Relaxed point defects in Mo3Si (Pm-3n)

Each is one defect in a periodic cell, named by the atoms that it adds and removes. Nearby atoms may have rearranged, and its site needn't be the most stable one. Unless it was free, the lattice is the bulk crystal's, which may come from another functional.

As in place of one Si atom (AsMo48Si15), relaxed in r2SCAN:
64
Lattice="9.7695 0 0 0 9.7695 0 0 0 9.7695" pbc="T T T"
As 0 0 0
Si 4.885 0 0
Mo 2.461 1.227 0
Mo 7.308 1.227 0
Mo 2.447 3.665 0
Mo 7.322 3.665 0
Si 0 4.885 0
Si 4.885 4.885 0
Mo 2.447 6.104 0
Mo 7.322 6.104 0
Mo 2.461 8.542 0
Mo 7.308 8.542 0
Mo 4.885 2.442 1.221
Mo 0 2.461 1.227
Mo 0 7.308 1.227
Mo 4.885 7.327 1.221
Mo 3.665 0 2.447
Mo 6.104 0 2.447
Si 2.444 2.444 2.444
Si 7.325 2.444 2.444
Mo 1.221 4.885 2.442
Mo 3.663 4.885 2.444
Mo 6.106 4.885 2.444
Mo 8.548 4.885 2.442
Si 2.444 7.325 2.444
Si 7.325 7.325 2.444
Mo 1.227 0 2.461
Mo 8.542 0 2.461
Mo 0 2.447 3.665
Mo 4.885 2.444 3.663
Mo 0 7.322 3.665
Mo 4.885 7.326 3.663
Si 0 0 4.885
Si 4.885 0 4.885
Mo 2.442 1.221 4.885
Mo 7.327 1.221 4.885
Mo 2.444 3.663 4.885
Mo 7.326 3.663 4.885
Si 0 4.885 4.885
Si 4.885 4.885 4.885
Mo 2.444 6.106 4.885
Mo 7.326 6.106 4.885
Mo 2.442 8.548 4.885
Mo 7.327 8.548 4.885
Mo 0 2.447 6.104
Mo 4.885 2.444 6.106
Mo 0 7.322 6.104
Mo 4.885 7.326 6.106
Mo 1.227 0 7.308
Mo 3.665 0 7.322
Mo 6.104 0 7.322
Mo 8.542 0 7.308
Si 2.444 2.444 7.325
Si 7.325 2.444 7.325
Mo 1.221 4.885 7.327
Mo 3.663 4.885 7.326
Mo 6.106 4.885 7.326
Mo 8.548 4.885 7.327
Si 2.444 7.325 7.325
Si 7.325 7.325 7.325
Mo 4.885 2.442 8.548
Mo 0 2.461 8.542
Mo 0 7.308 8.542
Mo 4.885 7.327 8.548
